Relaxed point defects in Cu2CdIn2Se5 (Cm)

Each is one defect in a periodic cell, named by the atoms that it adds and removes. Nearby atoms may have rearranged, and its site needn't be the most stable one. Unless it was free, the lattice is the bulk crystal's, which may come from another functional.

One Se vacancy (Cd5Cu10In10Se24, charge +2), relaxed in r2SCAN+rVV10:
49
Lattice="-1.5694 8.2794 5.6089 9.2028 2.0698 5.6124 3.1388 4.1397 -11.2177" pbc="T T T"
Cu 3.047 4.647 -10.821
In 4.261 6.177 -7.752
In 8.176 6.246 -6.619
Se 5.786 6.19 -5.64
Cu 1.564 4.156 -5.548
Se 10.021 6.15 -4.832
Cu 5.381 4.115 -4.505
Cu 5.394 8.25 -4.493
Se 3.117 4.147 -3.727
Se 3.135 8.31 -3.718
Se 3.148 12.392 -3.708
Cd 9.491 8.22 -3.271
Se 6.916 4.16 -2.63
Se 6.915 8.264 -2.617
Se 6.808 12.401 -2.552
In 2.669 6.213 -2.196
In 2.699 2.119 -2.146
In 2.626 10.336 -2.146
Se 11.066 8.219 -1.211
In 6.604 6.201 -1.005
In 6.607 10.285 -0.987
Se 4.237 2.088 -0.028
Se 4.193 6.202 -0.048
Se 4.204 10.328 -0.037
Cu 10.659 9.843 0.38
Se 8.462 6.234 0.774
Se 8.44 10.398 0.811
Cu 3.79 8.261 1.139
Cu 3.766 4.152 1.152
Se 1.465 4.074 1.823
Se 1.482 8.35 1.828
Cd 7.92 4.168 2.293
Cd 7.946 8.292 2.333
Cd 7.95 12.426 2.426
Se 5.343 4.154 3
Se 5.346 8.271 3.013
In 1.734 6.213 3.175
Se 9.488 4.155 4.365
Se 9.5 8.285 4.42
Se 9.484 12.441 4.503
In 5.154 6.202 4.627
In 5.056 10.387 4.555
Cu 9.223 6.212 5.507
Cu 9.206 10.337 5.547
Se 2.684 6.186 5.573
Se 6.923 10.374 6.374
Se 6.979 6.186 6.453
Cu 2.265 8.289 6.673
Cd 6.001 8.298 7.584

One Se vacancy (Cd5Cu10In10Se24, charge -2), relaxed in r2SCAN+rVV10:
49
Lattice="-1.5694 8.2794 5.6089 9.2028 2.0698 5.6124 3.1388 4.1397 -11.2177" pbc="T T T"
Cu 3.116 4.109 -11.125
In 4.329 6.187 -7.685
In 8.663 5.884 -7.036
Se 1.93 6.219 -6.711
Se 6.129 6.086 -5.811
Cu 1.622 4.118 -5.585
Se 10.038 6.29 -4.75
Cu 5.456 4.114 -4.581
Cu 5.472 8.057 -4.494
Se 3.141 8.232 -3.754
Se 3.167 4.108 -3.708
Se 3.101 12.373 -3.641
Cd 9.535 8.341 -3.197
Se 6.951 4.124 -2.604
Se 6.948 8.2 -2.604
In 2.662 6.194 -2.185
In 2.636 2.081 -2.114
In 2.698 10.261 -2.09
In 6.489 10.809 -1.705
Se 11.008 12.409 -1.128
In 6.642 6.216 -1.018
Se 4.292 10.28 -0.057
Se 4.235 2.015 0.039
Se 4.21 6.163 -0.039
Cu 0.002 8.241 0.015
Cu 10.655 10.365 0.101
Se 8.281 10.38 0.569
Se 8.501 6.254 0.794
Cu 3.809 8.251 1.138
Cu 3.813 4.126 1.216
Se 1.502 4.118 1.906
Se 1.511 8.284 1.925
Cd 8.029 12.369 2.239
Cd 7.968 4.195 2.344
Cd 7.967 8.429 2.258
Se 5.354 8.286 3.031
Se 5.394 4.243 3.058
In 1.014 6.193 3.433
Se 9.469 8.253 4.425
Se 9.477 12.38 4.435
Se 9.455 4.148 4.523
In 5.077 10.368 4.605
In 5.092 6.245 4.687
Se 2.622 6.083 5.555
Cu 9.067 6.236 5.707
Se 6.891 10.343 6.437
Cu 2.058 8.164 6.507
Se 6.779 6.459 6.643
Cd 5.903 8.583 8.268

One Se vacancy (Cd5Cu10In10Se24, charge -1, atomic moments summing to 0.7 μB), relaxed in r2SCAN+rVV10:
49
Lattice="-1.5694 8.2794 5.6089 9.2028 2.0698 5.6124 3.1388 4.1397 -11.2177" pbc="T T T"
In 4.313 6.205 -7.709
In 8.506 5.771 -7.013
Se 1.907 6.205 -6.759
Se 6.056 6.112 -5.769
Cu 1.609 4.134 -5.585
Cu 12.317 6.195 -5.545
Se 10.007 6.242 -4.836
Cu 5.42 4.125 -4.539
Cu 5.48 8.131 -4.494
Se 3.139 4.128 -3.712
Se 3.168 8.233 -3.746
Se 3.106 12.395 -3.676
Cd 9.558 8.309 -3.277
Se 6.952 4.153 -2.606
Se 6.964 8.31 -2.6
In 2.648 6.199 -2.177
In 2.622 2.094 -2.139
In 2.705 10.283 -2.136
In 6.676 10.708 -1.289
Se 10.992 12.405 -1.139
In 6.636 6.259 -1.027
Se 4.215 6.187 -0.051
Se 4.289 10.321 -0.059
Se 4.23 2.071 -0.007
Cu 10.75 10.335 0.065
Se 8.424 10.366 0.741
Se 8.492 6.236 0.781
Cu 3.818 8.26 1.118
Cu 3.823 4.153 1.205
Se 1.512 4.13 1.892
Se 1.527 8.301 1.917
Cd 7.951 4.18 2.339
Cd 7.959 8.333 2.322
Cd 8.024 12.435 2.318
Se 5.352 8.279 3.024
Se 5.38 4.136 3.056
In 1.002 6.206 3.406
Se 9.448 4.155 4.501
Se 9.474 8.262 4.466
Se 9.511 12.393 4.469
In 5.082 6.196 4.636
In 5.082 10.374 4.599
Se 2.625 6.119 5.524
Cu 9.082 6.224 5.699
Cu 9.182 10.326 5.66
Cu 2.001 8.22 6.349
Se 6.865 10.312 6.462
Se 6.775 6.423 6.584
Cd 5.911 8.475 8.226

One Cd vacancy (Cd4Cu10In10Se25, charge -2), relaxed in r2SCAN+rVV10:
49
Lattice="-1.5694 8.2794 5.6089 9.2028 2.0698 5.6124 3.1388 4.1397 -11.2177" pbc="T T T"
In 4.219 6.213 -7.801
In 8.219 6.135 -6.7
Se 5.805 6.206 -5.676
Se 10.028 6.248 -4.826
Cu 5.395 4.13 -4.501
Cu 5.384 8.294 -4.475
Se 3.102 4.133 -3.719
Se 3.082 8.29 -3.749
Se 3.1 12.413 -3.74
Cd 9.595 8.42 -3.355
Se 7.152 12.425 -2.664
Se 6.936 4.119 -2.594
Se 6.955 8.283 -2.61
In 2.647 2.05 -2.161
In 2.637 6.221 -2.194
In 2.633 10.357 -2.187
Se 10.903 12.432 -1.363
Se 11.05 8.294 -1.155
In 6.642 10.443 -1.096
In 6.635 6.219 -1.023
Se 4.213 6.192 -0.068
Se 4.231 10.337 -0.082
Cu 10.787 10.466 -0.058
Se 4.226 2.047 -0.05
Cu 10.761 6.214 0.019
Cu 10.783 14.398 -0.042
Se 8.452 6.175 0.814
Se 8.455 10.338 0.772
Cu 3.808 4.116 1.147
Cu 3.813 8.266 1.116
Se 1.511 4.152 1.878
Se 1.532 8.266 1.893
Cd 8.013 3.988 2.297
Cd 7.981 12.436 2.319
Cd 7.943 8.285 2.358
Se 5.383 4.149 3.01
Se 5.344 8.274 3.016
In 0.965 6.203 3.485
Se 9.477 4.147 4.478
Se 9.487 8.28 4.465
Se 9.468 12.386 4.473
In 5.126 6.194 4.677
In 5.133 10.336 4.686
Se 2.648 6.218 5.543
Cu 9.052 6.206 5.671
Cu 9.076 10.334 5.71
Se 6.828 6.476 6.541
Se 6.835 10.096 6.547
Cu 2.306 8.27 6.857

One Cd vacancy (Cd4Cu10In10Se25, charge -1, atomic moments summing to 0.8 μB), relaxed in r2SCAN+rVV10:
49
Lattice="-1.5694 8.2794 5.6089 9.2028 2.0698 5.6124 3.1388 4.1397 -11.2177" pbc="T T T"
In 4.226 6.219 -7.794
In 8.214 6.137 -6.719
Se 5.806 6.199 -5.677
Cu 1.617 8.411 -5.705
Se 10.004 6.247 -4.814
Cu 5.401 4.121 -4.505
Cu 5.386 8.286 -4.467
Se 3.082 8.262 -3.755
Se 3.105 4.122 -3.727
Se 3.122 12.401 -3.728
Cd 9.574 8.425 -3.345
Se 7.179 12.423 -2.665
Se 6.926 4.108 -2.597
Se 6.948 8.279 -2.612
In 2.674 2.054 -2.157
In 2.639 6.194 -2.19
In 2.631 10.332 -2.187
Se 10.937 12.484 -1.291
Se 11.05 8.29 -1.149
In 6.639 10.442 -1.103
In 6.628 6.212 -1.032
Se 4.208 6.189 -0.066
Se 4.227 10.328 -0.088
Se 4.227 2.046 -0.037
Cu 10.757 6.208 0.015
Cu 10.768 14.478 0.009
Se 8.449 6.178 0.803
Se 8.463 10.333 0.758
Cu 3.802 4.118 1.147
Cu 3.809 8.262 1.114
Se 1.498 4.156 1.876
Se 1.523 8.268 1.887
Cd 7.991 3.996 2.273
Cd 7.931 8.283 2.345
Cd 7.963 12.417 2.315
Se 5.376 4.16 3.01
Se 5.336 8.277 3.012
In 1.012 6.212 3.484
Se 9.479 4.163 4.447
Se 9.481 8.27 4.455
Se 9.462 12.384 4.466
In 5.128 6.207 4.674
In 5.13 10.329 4.688
Se 2.657 6.214 5.555
Cu 9.025 6.198 5.678
Cu 9.072 10.331 5.691
Se 6.843 10.095 6.547
Se 6.822 6.484 6.557
Cu 2.326 8.266 6.874

One In vacancy (Cd5Cu10In9Se25, charge -3), loosely relaxed in r2SCAN+rVV10:
49
Lattice="-1.5694 8.2794 5.6089 9.2028 2.0698 5.6124 3.1388 4.1397 -11.2177" pbc="T T T"
In 4.244 6.243 -7.783
In 8.217 6.325 -6.726
Se 5.804 6.212 -5.657
Cu 12.326 6.212 -5.597
Cu 1.577 8.294 -5.615
Se 10.009 6.221 -4.818
Cu 5.398 4.128 -4.5
Cu 5.402 8.383 -4.536
Se 3.101 4.124 -3.715
Se 3.116 8.283 -3.733
Se 3.117 12.438 -3.729
Cd 9.62 8.467 -3.383
Se 6.924 4.116 -2.582
Se 6.954 8.276 -2.611
Se 6.967 12.445 -2.627
In 2.645 2.02 -2.166
In 2.628 6.214 -2.174
In 2.662 10.366 -2.197
Se 11.054 8.273 -1.182
Se 11.066 12.427 -1.193
In 6.635 10.383 -1.055
In 6.627 6.218 -1
Se 4.201 6.194 -0.052
Se 4.219 10.314 -0.06
Se 4.214 2.074 -0.048
Cu 10.765 6.21 0.021
Se 8.462 6.205 0.82
Se 8.455 10.322 0.798
Cu 3.876 4.115 1.242
Cu 3.865 8.265 1.232
Se 1.528 4.168 1.902
Se 1.521 8.239 1.891
Cd 7.952 12.431 2.328
Cd 7.796 4.119 2.406
Cd 7.791 8.276 2.401
Se 5.308 4.315 3.131
Se 5.306 8.108 3.124
In 1.21 6.201 3.603
Se 9.465 8.22 4.45
Se 9.478 4.167 4.457
In 5.056 10.198 4.537
Se 9.491 12.394 4.452
Se 2.882 6.211 5.503
Cu 9.18 10.296 5.629
Cu 9.037 6.198 5.774
Se 6.684 6.217 6.151
Se 6.867 10.384 6.403
Cu 2.266 8.192 6.664
Cd 6.505 8.133 7.823

One In vacancy (Cd5Cu10In9Se25, charge -2, atomic moments summing to 0.8 μB), relaxed in r2SCAN+rVV10:
49
Lattice="-1.5694 8.2794 5.6089 9.2028 2.0698 5.6124 3.1388 4.1397 -11.2177" pbc="T T T"
In 4.241 6.24 -7.787
In 8.218 6.327 -6.729
Se 5.803 6.193 -5.667
Cu 12.321 6.214 -5.592
Cu 1.574 8.295 -5.619
Se 10.008 6.214 -4.821
Cu 5.4 4.12 -4.495
Cu 5.4 8.351 -4.543
Se 3.101 4.132 -3.721
Se 3.115 8.279 -3.736
Se 3.114 12.424 -3.729
Cd 9.609 8.451 -3.384
Se 6.924 4.12 -2.584
Se 6.955 8.272 -2.617
Se 6.973 12.441 -2.626
In 2.646 2.042 -2.172
In 2.633 6.213 -2.176
In 2.666 10.355 -2.186
Se 11.054 8.275 -1.182
Se 11.063 12.431 -1.191
In 6.642 10.374 -1.05
In 6.633 6.216 -1.003
Se 4.22 2.077 -0.056
Se 4.206 6.2 -0.055
Se 4.228 10.311 -0.055
Cu 10.765 6.211 0.016
Se 8.465 6.211 0.82
Se 8.46 10.316 0.803
Cu 3.876 4.115 1.227
Cu 3.872 8.267 1.235
Se 1.538 4.177 1.902
Se 1.527 8.255 1.892
Cd 7.951 12.424 2.333
Cd 7.779 4.136 2.399
Cd 7.78 8.272 2.4
Se 5.285 4.33 3.133
Se 5.296 8.096 3.139
In 1.203 6.22 3.596
Se 9.474 4.16 4.448
Se 9.47 8.22 4.448
In 5.069 10.206 4.53
Se 9.496 12.392 4.459
Se 2.843 6.206 5.535
Cu 9.182 10.291 5.631
Cu 9.051 6.189 5.771
Se 6.708 6.216 6.157
Se 6.868 10.394 6.407
Cu 2.265 8.212 6.678
Cd 6.498 8.15 7.82

One interstitial Se atom (Cd5Cu10In10Se26, charge -2), loosely relaxed in r2SCAN+rVV10:
51
Lattice="-1.5694 8.2794 5.6089 9.2028 2.0698 5.6124 3.1388 4.1397 -11.2177" pbc="T T T"
Se 4.394 4.348 -9.555
In 4.318 6.372 -7.767
In 8.1 6.119 -6.711
Se 1.929 6.34 -6.726
Se 5.639 4.667 -6.32
Se 6.319 7.81 -6.05
Cu 1.685 4.259 -5.587
Cu 1.611 8.39 -5.517
Se 9.951 6.206 -4.868
Cu 5.406 3.663 -4.199
Cu 5.263 8.941 -4.241
Se 3.129 4.19 -3.659
Se 3.05 8.571 -3.592
Cd 9.597 8.278 -3.227
Se 6.978 12.372 -2.715
Se 6.965 8.4 -2.565
Se 7.038 4.125 -2.545
In 2.664 2.084 -2.192
In 2.712 6.366 -2.237
In 2.865 10.806 -1.99
Se 10.959 12.408 -1.273
In 6.625 6.275 -1.059
Se 0.418 10.453 -1.111
In 6.586 10.43 -0.916
Se 4.214 2.232 -0.086
Se 4.232 6.139 -0.101
Cu 0.118 8.31 -0.091
Se 4.3 9.888 0.181
Se 8.538 6.357 0.673
Se 8.486 10.389 0.846
Cu 3.838 4.21 1.236
Cu 3.854 7.934 1.411
Se 1.516 4.264 1.803
Se 1.526 8.285 1.874
Cd 8.146 4.198 2.095
Cd 7.869 8.295 2.351
Cd 8.1 12.472 2.404
Se 5.647 4.045 2.786
Se 5.374 8.045 3.223
In 1.051 6.26 3.479
Se 9.472 4.177 4.33
Se 9.536 8.303 4.368
In 5.046 10.268 4.58
In 4.813 5.756 4.695
Cu 9.034 2.08 5.4
Cu 9.218 6.233 5.537
Se 2.476 6.777 5.598
Se 6.887 6.097 6.288
Se 6.999 10.308 6.273
Cu 2.015 8.682 6.897
Cd 6.396 8.207 7.763

One interstitial Se atom (Cd5Cu10In10Se26, charge -1, atomic moments summing to 0.8 μB), loosely relaxed in r2SCAN+rVV10:
51
Lattice="-1.5694 8.2794 5.6089 9.2028 2.0698 5.6124 3.1388 4.1397 -11.2177" pbc="T T T"
Se 4.459 4.309 -9.522
In 4.312 6.363 -7.771
In 8.125 6.161 -6.679
Se 1.942 6.332 -6.72
Se 5.763 4.723 -6.261
Se 6.165 7.798 -6.095
Cu 1.668 4.26 -5.584
Cu 1.607 8.388 -5.525
Se 9.957 6.222 -4.843
Cu 5.394 3.709 -4.194
Cu 5.282 8.87 -4.207
Se 3.115 4.187 -3.665
Se 3.046 8.527 -3.6
Cd 9.608 8.296 -3.215
Se 7.031 12.398 -2.701
Se 6.983 8.377 -2.554
Se 7.039 4.116 -2.536
In 2.65 2.086 -2.192
In 2.695 6.343 -2.222
In 2.837 10.724 -2.024
Se 10.981 12.413 -1.252
Se 0.409 10.459 -1.112
In 6.627 6.257 -1.043
In 6.609 10.442 -0.95
Se 4.219 2.205 -0.088
Se 4.225 6.178 -0.084
Cu 0.113 8.322 -0.088
Se 4.279 9.959 0.143
Se 8.53 6.327 0.689
Se 8.484 10.394 0.826
Cu 3.798 4.203 1.187
Cu 3.827 8.002 1.385
Se 1.479 4.249 1.767
Se 1.509 8.288 1.879
Cd 8.113 4.185 2.135
Cd 7.895 8.298 2.326
Cd 8.093 12.462 2.399
Se 5.578 4.058 2.792
Se 5.381 8.091 3.171
In 1.053 6.237 3.453
Se 9.468 4.163 4.356
Se 9.52 8.321 4.364
In 4.835 5.834 4.633
In 5.067 10.271 4.595
Cu 9.053 2.075 5.455
Cu 9.185 6.245 5.504
Se 2.505 6.708 5.624
Se 6.87 6.096 6.272
Se 7.003 10.317 6.292
Cu 2.078 8.642 6.906
Cd 6.44 8.201 7.769

One interstitial Cd atom (Cd6Cu10In10Se25, charge +2), relaxed in r2SCAN+rVV10:
51
Lattice="-1.5694 8.2794 5.6089 9.2028 2.0698 5.6124 3.1388 4.1397 -11.2177" pbc="T T T"
In 4.544 6.213 -7.531
In 8.289 6.226 -6.687
Cu 1.612 4.202 -5.694
Cu 1.59 8.206 -5.683
Se 5.981 6.197 -5.448
Se 10.02 6.203 -4.756
Cu 5.323 8.304 -4.47
Cu 5.389 4.089 -4.424
Cd 11.857 8.285 -4.185
Se 3.092 4.186 -3.782
Se 3.051 8.249 -3.77
Se 3.182 12.454 -3.671
Cd 9.133 8.303 -3.202
Se 6.964 4.115 -2.592
Se 6.931 12.406 -2.621
Se 6.699 8.295 -2.48
In 2.784 2.097 -2.256
In 2.677 6.205 -2.178
In 2.651 10.303 -2.198
Se 11.146 8.276 -1.346
Se 0.318 10.357 -1.139
Se 11.082 12.38 -1.148
In 6.609 6.145 -0.958
In 6.588 10.415 -0.921
Se 4.244 2.064 -0.084
Cu 0.061 4.163 -0.056
Se 4.198 6.193 -0.038
Cu 0.041 8.288 0.013
Se 4.167 10.344 -0.042
Se 8.532 6.254 0.74
Se 8.517 10.336 0.764
Cu 3.839 4.112 1.084
Cu 3.834 8.265 1.115
Se 1.589 4.111 1.933
Se 1.562 8.274 1.857
Cd 7.963 4.17 2.226
Cd 7.995 8.278 2.342
Cd 7.996 12.33 2.398
Se 5.384 4.149 2.952
Se 5.393 8.28 2.966
In 1.098 6.259 3.433
Se 9.557 4.123 4.315
In 5.034 6.219 4.526
Se 9.514 8.297 4.454
In 5.095 10.321 4.592
Se 2.653 6.191 5.557
Cu -1.512 8.231 5.578
Se 6.841 6.211 6.413
Se 6.943 10.331 6.381
Cu 2.292 8.288 6.676
Cd 6.396 8.335 7.987

One interstitial In atom (Cd5Cu10In11Se25, charge +3), relaxed in r2SCAN+rVV10:
51
Lattice="-1.5694 8.2794 5.6089 9.2028 2.0698 5.6124 3.1388 4.1397 -11.2177" pbc="T T T"
In 4.6 6.226 -7.472
In 8.306 6.225 -6.71
Cu 1.635 4.217 -5.766
Cu 1.586 12.399 -5.595
Se 6.027 6.2 -5.409
Se 9.997 6.216 -4.723
Cu 5.312 8.306 -4.47
Cu 5.377 4.087 -4.424
In 11.867 8.285 -4.164
Se 3.08 4.201 -3.81
Se 3.042 8.232 -3.783
Se 3.21 12.479 -3.644
Cd 9.024 8.32 -3.239
Se 6.96 4.104 -2.597
Se 6.926 12.395 -2.623
Se 6.634 8.298 -2.443
In 2.811 2.107 -2.282
In 2.672 6.196 -2.176
In 2.651 10.282 -2.204
Se 11.154 8.3 -1.402
Se 0.322 10.34 -1.139
Se 11.074 12.412 -1.123
In 6.606 6.122 -0.951
In 6.582 10.424 -0.891
Se 4.249 2.063 -0.103
Cu 10.797 10.285 -0.088
Cu 0.05 4.133 -0.014
Se 4.191 6.191 -0.038
Cu 0.042 8.269 0.009
Se 4.156 10.35 -0.048
Se 8.56 6.258 0.711
Se 8.528 10.324 0.766
Cu 3.848 4.103 1.07
Cu 3.833 8.269 1.106
Se 1.564 8.274 1.849
Se 1.614 4.111 1.964
Cd 7.974 4.177 2.192
Cd 8.009 8.255 2.341
Cd 7.988 12.291 2.417
Se 5.394 4.149 2.937
Se 5.402 8.284 2.947
In 1.093 6.293 3.454
Se 9.563 4.123 4.305
In 5.027 6.228 4.496
Se 9.509 8.262 4.474
In 5.108 10.313 4.587
Se 2.659 6.186 5.561
Se 6.823 6.205 6.43
Se 6.953 10.32 6.38
Cu 2.303 8.291 6.659
Cd 6.389 8.36 8.01

One interstitial In atom (Cd5Cu10In11Se25, charge +1), relaxed in r2SCAN+rVV10:
51
Lattice="-1.5694 8.2794 5.6089 9.2028 2.0698 5.6124 3.1388 4.1397 -11.2177" pbc="T T T"
In 4.21 6.192 -7.808
In 8.139 6.199 -6.632
Se 5.749 6.218 -5.68
Cu 1.637 4.218 -5.649
Cu 1.577 8.3 -5.633
Cu 1.563 12.396 -5.568
Se 10.014 6.232 -4.874
Cu 5.479 4.154 -4.528
Cu 5.359 8.285 -4.519
Se 3.092 8.288 -3.778
Se 3.231 4.209 -3.713
Se 3.113 12.428 -3.744
Cd 9.501 8.268 -3.29
Se 6.901 8.29 -2.666
Se 6.943 4.129 -2.62
Se 6.908 12.414 -2.603
In 2.638 6.258 -2.224
In 2.802 10.351 -2.236
In 2.684 2.102 -2.045
Se 11.042 8.311 -1.196
Se 11.054 12.432 -1.161
In 6.533 6.23 -1.094
In 6.626 10.326 -1.035
Se 4.154 6.221 -0.086
Cu 0.095 8.164 -0.09
Se 4.236 2.082 0.007
Se 4.227 10.331 -0.047
Se 8.484 10.331 0.738
Se 8.329 6.221 0.753
Cu 3.753 4.176 1.066
Cu 3.82 8.259 1.099
In 10.25 4.111 1.244
Se 1.515 4.128 1.896
Se 1.605 8.219 1.924
Cd 7.9 12.423 2.196
Cd 7.947 8.325 2.331
Cd 7.739 4.163 2.585
Se 5.194 4.169 3.02
Se 5.352 8.255 2.956
In 1.077 6.171 3.44
Se 9.551 12.398 4.221
Se 9.48 8.184 4.414
In 5.01 10.321 4.518
Se 9.459 4.149 4.611
In 4.992 6.259 4.626
Se 2.598 6.23 5.577
Cu 9.147 6.205 5.713
Se 6.849 6.218 6.399
Se 6.773 10.306 6.373
Cu 2.248 8.29 6.746
Cd 6.364 8.247 7.987

One interstitial In atom (Cd5Cu10In11Se25, charge +2, atomic moments summing to 0.8 μB), relaxed in r2SCAN+rVV10:
51
Lattice="-1.5694 8.2794 5.6089 9.2028 2.0698 5.6124 3.1388 4.1397 -11.2177" pbc="T T T"
In 4.441 6.231 -7.547
In 8.239 6.203 -6.704
Cu 1.608 4.18 -5.65
Cu 1.58 8.259 -5.607
Cu 1.651 12.341 -5.622
Se 5.931 6.201 -5.491
Se 9.979 6.173 -4.789
Cu 5.339 8.302 -4.476
Cu 5.405 4.101 -4.437
Se 3.116 4.175 -3.77
Se 3.077 8.258 -3.74
Se 3.214 12.418 -3.651
Cd 9.208 8.285 -3.126
Se 6.954 4.119 -2.587
Se 6.932 12.392 -2.635
Se 6.737 8.299 -2.504
In 2.824 2.089 -2.259
In 2.679 6.198 -2.185
In 2.662 10.299 -2.17
Se 0.377 2.039 -1.352
Se 11.097 8.3 -1.18
Se 11.078 12.377 -1.167
In 6.603 6.16 -0.975
In 6.6 10.407 -0.933
Se 4.25 2.063 -0.071
Cu 0.089 4.173 -0.056
Se 4.2 6.211 -0.049
Cu 0.038 8.289 -0.006
Se 4.187 10.351 -0.033
Se 8.512 6.243 0.741
Se 8.499 10.342 0.787
Cu 3.888 4.136 1.083
Cu 3.824 8.273 1.107
Se 1.555 8.279 1.844
Se 1.649 4.159 1.932
Cd 7.948 4.15 2.202
Cd 7.981 8.267 2.338
Cd 7.978 12.34 2.408
Se 5.392 4.143 2.966
Se 5.38 8.283 2.955
In 1.1 6.274 3.426
Se 9.514 8.298 4.44
In 5.004 6.228 4.517
Se 9.518 12.43 4.472
In 5.094 10.317 4.587
Se 2.633 6.191 5.555
Se 6.81 6.213 6.391
Se 6.947 10.32 6.367
Cu 2.294 8.279 6.678
In 8.733 4.139 6.946
Cd 6.391 8.33 7.973

Se in place of one Cu atom (Cd5Cu9In10Se26, charge +3), loosely relaxed in r2SCAN+rVV10:
50
Lattice="-1.5694 8.2794 5.6089 9.2028 2.0698 5.6124 3.1388 4.1397 -11.2177" pbc="T T T"
In 4.143 6.324 -7.805
In 8.03 6.222 -6.7
Se 1.976 10.02 -6.739
Se 5.654 6.135 -5.693
Se 9.773 6.221 -4.875
Cu 5.368 4.089 -4.453
Cu 5.376 8.209 -4.524
Se 3.097 8.243 -3.759
Se 3.089 4.172 -3.738
Se 3.411 12.4 -3.656
Cd 9.403 8.263 -3.304
Se 6.91 4.138 -2.604
Se 6.846 8.256 -2.619
Se 6.947 12.413 -2.601
In 2.727 2.15 -2.165
In 2.682 6.217 -2.162
In 2.639 10.231 -2.16
Se 10.982 8.157 -1.226
Se 0.317 2.366 -1.111
In 6.605 6.2 -1.012
In 6.592 10.321 -1.038
Se 4.258 2.119 -0.054
Se 4.184 10.345 -0.061
Se 4.197 6.247 -0.035
Cu 0.011 8.33 0.002
Cu 10.702 6.153 0.07
Cu 10.665 10.097 0.077
Se 8.429 6.17 0.818
Se 8.403 10.315 0.793
Cu 3.836 4.172 1.101
Cu 3.784 8.302 1.144
Se 1.571 4.197 1.876
Se 1.496 8.344 1.906
Cd 7.911 8.251 2.334
Cd 7.908 12.428 2.285
Cd 7.93 4.111 2.386
Se 5.342 4.161 2.991
Se 5.334 8.3 3.009
In 1.245 6.262 3.436
Se 9.481 8.355 4.414
Se 9.463 12.442 4.391
In 5.112 6.229 4.589
In 5.113 10.366 4.607
Se 2.703 6.163 5.574
Se -1.148 8.197 5.564
Cu 9.148 6.426 5.731
Se 6.937 10.35 6.449
Se 6.88 6.235 6.471
Cu 2.465 8.302 6.621
Cd 6.379 8.325 8.006

Se in place of one Cu atom (Cd5Cu9In10Se26, charge +1), loosely relaxed in r2SCAN+rVV10:
50
Lattice="-1.5694 8.2794 5.6089 9.2028 2.0698 5.6124 3.1388 4.1397 -11.2177" pbc="T T T"
In 4.124 6.281 -7.746
Se 1.937 10.059 -6.864
In 8.068 6.22 -6.58
Se 5.675 6.23 -5.641
Se 9.949 6.222 -4.89
Cu 5.379 4.143 -4.503
Cu 5.344 8.294 -4.458
Se 3.101 4.171 -3.757
Se 3.068 8.277 -3.711
Se 3.427 12.421 -3.425
Cd 9.436 8.218 -3.307
Se 6.891 4.147 -2.609
Se 6.869 8.279 -2.593
Se 6.97 12.433 -2.544
In 2.736 2.106 -2.222
In 2.643 6.196 -2.179
In 2.586 10.281 -2.111
Se 10.956 8.232 -1.178
In 6.584 6.206 -1.009
In 6.592 10.34 -1.004
Se 4.223 2.072 -0.055
Se 4.18 6.2 -0.048
Se 4.188 10.339 -0.027
Cu 10.724 6.201 0.055
Cu 10.672 10.205 0.107
Se 8.421 6.195 0.803
Se 8.394 10.359 0.835
Cu 3.82 4.129 1.115
Cu 3.801 8.262 1.121
Se 1.551 4.118 1.867
Se 1.512 8.298 1.854
Cd 7.846 4.111 2.306
Cd 7.922 8.267 2.349
Cd 7.904 12.501 2.313
Se 5.301 4.131 3.023
Se 5.331 8.272 3.003
In 1.212 6.218 3.386
Se 9.51 4.36 4.359
Se 9.472 8.301 4.437
Se 9.414 12.443 4.445
In 5.071 6.216 4.602
In 5.059 10.355 4.578
Se -0.778 8.24 5.356
Se 2.662 6.193 5.563
Cu 9.202 10.37 5.593
Cu 9.161 6.321 5.699
Se 6.874 6.208 6.44
Se 6.907 10.35 6.391
Cu 2.464 8.277 6.701
Cd 6.352 8.315 7.936

Se in place of one Cd atom (Cd4Cu10In10Se26, charge +2), loosely relaxed in r2SCAN+rVV10:
50
Lattice="-1.5694 8.2794 5.6089 9.2028 2.0698 5.6124 3.1388 4.1397 -11.2177" pbc="T T T"
In 4.229 6.19 -7.794
In 8.16 6.239 -6.598
Cu 1.564 4.158 -5.574
Se 5.751 6.183 -5.646
Se 10.023 6.235 -4.81
Cu 5.385 4.117 -4.483
Cu 5.384 8.256 -4.481
Se 3.095 8.308 -3.767
Se 3.106 4.151 -3.727
Se 3.089 12.389 -3.743
Cd 9.516 8.29 -3.225
Se 6.918 4.132 -2.602
Se 6.92 8.281 -2.615
Se 6.818 12.433 -2.583
In 2.672 2.117 -2.159
In 2.661 6.229 -2.212
In 2.634 10.33 -2.167
Se 11.071 8.278 -1.153
Se 11.053 12.408 -1.156
In 6.605 6.207 -1.014
In 6.588 10.331 -1.006
Se 4.193 6.211 -0.069
Se 4.225 2.077 -0.029
Cu 0.055 4.138 -0.004
Se 4.182 10.333 -0.046
Cu 10.757 10.356 0.001
Cu 10.755 14.463 0.021
Se 8.468 6.17 0.774
Se 8.454 10.354 0.774
Cu 3.824 4.147 1.125
Cu 3.805 8.262 1.113
Se 1.55 4.123 1.888
Se 1.53 8.323 1.883
Cd 7.997 8.259 2.324
Cd 7.943 12.419 2.343
Cd 7.955 4.144 2.374
Se 5.354 4.16 3.009
Se 5.382 8.284 2.973
In 1.171 6.224 3.369
Se 9.509 8.29 4.441
Se 9.494 4.12 4.473
Se 9.464 12.448 4.457
In 5.032 6.252 4.573
In 5.039 10.33 4.564
Se 2.626 6.197 5.56
Cu 9.197 10.378 5.613
Se 6.986 6.227 6.37
Se 6.954 10.326 6.391
Cu 2.228 8.283 6.729
Se 6.485 8.232 7.987
